Relaxed point defects in TmAgPo2 (P-421m)

Each is one defect in a periodic cell, named by the atoms that it adds and removes. Nearby atoms may have rearranged, and its site needn't be the most stable one. Unless it was free, the lattice is the bulk crystal's, which may come from another functional.

One Po vacancy (Ag12Po23Tm12, charge +2), relaxed in r2SCAN+rVV10:
47
Lattice="7.1671 7.1671 0 -7.1671 7.1671 0 0 0 14.1876" pbc="T T T"
Ag 0.027 0.032 0.011
Tm -0.051 3.547 0.594
Tm 0.043 10.818 0.808
Po -2.084 5.65 1.434
Po 2.085 8.582 1.438
Po 4.987 5.687 1.467
Po -5.054 8.739 1.458
Po -1.402 9.271 3.168
Po 1.516 12.258 3.228
Po -1.2 2.326 3.296
Tm 3.85 7.473 3.745
Tm -3.528 7.223 3.843
Ag 3.61 10.721 4.617
Ag -0.045 14.284 4.661
Ag -3.2 10.421 5.045
Ag -0.301 7.532 5.139
Tm 0.034 10.826 5.5
Tm -0.236 3.369 5.962
Po 4.939 5.743 6.04
Po -2.196 5.67 6.139
Po -5.086 8.585 6.117
Po 2.177 8.616 6.059
Po -1.424 9.277 7.935
Po 1.427 5.01 7.962
Po 1.47 12.233 7.957
Po -1.521 1.986 8.235
Tm 3.478 7.098 8.642
Tm -3.588 7.2 8.62
Ag -0.01 7.136 9.437
Ag -3.567 10.72 9.39
Ag 3.487 10.796 9.525
Ag 0.099 14.183 9.608
Tm -0.014 10.768 10.249
Tm 0.006 3.621 10.314
Po -2.142 5.72 10.88
Po 4.989 5.654 10.883
Po 2.067 8.622 10.889
Po -5.023 8.663 10.895
Po -1.484 2.05 12.657
Po 1.466 5.076 12.683
Po 1.49 12.266 12.739
Po -1.409 9.308 12.756
Tm 3.567 7.144 13.351
Tm -3.534 7.231 13.366
Ag 3.58 3.593 14.112
Ag 3.591 10.715 14.121
Ag -0.039 7.116 14.162

One Po vacancy (Ag12Po23Tm12), loosely relaxed in r2SCAN+rVV10:
47
Lattice="7.1671 7.1671 0 -7.1671 7.1671 0 0 0 14.1876" pbc="T T T"
Ag -0.122 7.217 0.027
Ag 0.077 0.113 0.055
Ag 3.427 3.755 0.093
Ag 3.558 10.742 0.073
Tm -0.087 3.62 0.844
Tm -0.148 10.713 0.994
Po -2.158 5.733 1.51
Po 4.97 5.794 1.474
Po 2.02 8.59 1.497
Po -5.051 8.756 1.531
Ag 2.032 4.694 2.995
Po 1.443 12.292 3.275
Po -1.409 2.266 3.399
Po -1.396 9.249 3.463
Tm 3.606 7.262 3.882
Tm -3.604 7.236 3.973
Ag 7.074 7.156 4.723
Ag -3.497 10.678 4.875
Ag 3.489 10.779 4.871
Tm 0.239 3.902 5.427
Tm 0.023 10.882 5.609
Po 1.946 8.572 6.033
Po -2.093 5.758 6.11
Po 4.956 5.757 6.2
Po -5.158 8.683 6.209
Po -1.444 2.23 7.919
Po -1.426 9.324 8.037
Po 1.475 5.113 8.102
Po 1.419 12.284 8.098
Tm -3.53 7.187 8.582
Tm 3.516 7.392 8.559
Ag -3.559 3.603 9.433
Ag 7.033 7.28 9.446
Ag -0.047 7.19 9.516
Ag -3.566 10.699 9.478
Tm -0.065 3.584 10.277
Tm -0.104 10.858 10.35
Po -2.191 5.727 10.941
Po 4.919 5.795 10.867
Po -5.095 8.618 10.887
Po 2.059 8.744 10.922
Po -1.49 2.123 12.808
Po 1.338 5.105 12.752
Po -1.576 9.379 12.812
Po 1.382 12.217 12.901
Tm -3.647 7.203 13.392
Tm 3.476 7.202 13.354

One Po vacancy (Ag12Po23Tm12, charge -2), loosely relaxed in r2SCAN+rVV10:
47
Lattice="7.1671 7.1671 0 -7.1671 7.1671 0 0 0 14.1876" pbc="T T T"
Ag 0.06 0.157 0.014
Ag 3.35 3.83 0.125
Ag -0.078 7.184 0.108
Ag 3.509 10.716 0.123
Tm -0.186 3.672 0.925
Tm -0.074 10.663 1.056
Po 5.036 5.776 1.432
Po -2.266 5.786 1.479
Po -5.085 8.775 1.514
Po 2.074 8.536 1.562
Ag 1.889 4.74 2.726
Po 1.431 12.321 3.315
Po -1.46 2.183 3.42
Po -1.447 9.367 3.532
Tm 3.586 6.923 3.969
Tm -3.618 7.318 3.97
Ag 3.507 3.915 4.739
Ag -0.012 0.064 4.826
Ag 3.423 10.716 4.86
Tm 0.473 3.954 5.161
Tm 0.098 10.873 5.655
Po -2.051 5.704 5.988
Po 1.954 8.48 6.017
Po -5.066 8.709 6.267
Po 5.165 5.786 6.381
Po -1.472 2.295 7.901
Po 1.448 5.123 8.069
Po -1.417 9.316 8.058
Po 1.454 12.222 8.19
Tm -3.431 7.07 8.483
Tm 3.551 7.386 8.552
Ag 3.563 3.563 9.435
Ag 6.938 7.316 9.416
Ag -3.516 3.604 9.482
Ag -0.035 7.198 9.522
Tm -0.071 3.557 10.287
Tm -0.111 10.784 10.411
Po -5.068 8.57 10.79
Po 4.919 5.752 10.87
Po 2.087 8.709 10.939
Po -2.179 5.751 10.97
Po 1.303 5.088 12.715
Po -1.54 2.127 12.783
Po -1.565 9.371 12.89
Po 1.362 12.208 12.904
Tm 3.471 7.144 13.372
Tm -3.719 7.252 13.372

One Po vacancy (Ag12Po23Tm12, charge -1, atomic moments summing to 0.6 μB), loosely relaxed in r2SCAN+rVV10:
47
Lattice="7.1671 7.1671 0 -7.1671 7.1671 0 0 0 14.1876" pbc="T T T"
Ag 0.088 0.161 0.016
Ag 3.366 3.815 0.122
Ag -0.109 7.228 0.064
Ag 3.525 10.7 0.109
Tm -0.14 3.607 0.879
Tm -0.105 10.651 1.031
Po 5.032 5.785 1.428
Po -2.204 5.744 1.488
Po -5.052 8.756 1.519
Po 2.053 8.524 1.563
Ag 1.944 4.772 2.782
Po 1.425 12.3 3.295
Po -1.439 2.213 3.415
Po -1.467 9.346 3.511
Tm 3.652 7.04 3.953
Tm -3.595 7.239 3.962
Ag -0.026 0.042 4.792
Ag 3.527 3.835 4.754
Ag 3.429 10.74 4.862
Tm 0.393 3.942 5.243
Tm 0.08 10.852 5.637
Po -2.067 5.704 6.049
Po 1.963 8.497 6.018
Po -5.064 8.717 6.21
Po 5.112 5.758 6.331
Po -1.446 2.253 7.909
Po 1.469 5.11 8.078
Po -1.403 9.31 8.051
Po 1.453 12.253 8.144
Tm -3.468 7.134 8.528
Tm 3.545 7.383 8.559
Ag 6.982 7.287 9.436
Ag -3.581 10.703 9.444
Ag -3.529 3.591 9.453
Ag -0.029 7.179 9.518
Tm -0.06 3.566 10.274
Tm -0.095 10.822 10.382
Po -5.074 8.584 10.838
Po -2.181 5.734 10.949
Po 4.916 5.759 10.87
Po 2.078 8.719 10.93
Po 1.307 5.101 12.739
Po -1.528 2.117 12.777
Po -1.579 9.378 12.848
Po 1.374 12.199 12.914
Tm -3.677 7.213 13.381
Tm 3.474 7.163 13.364
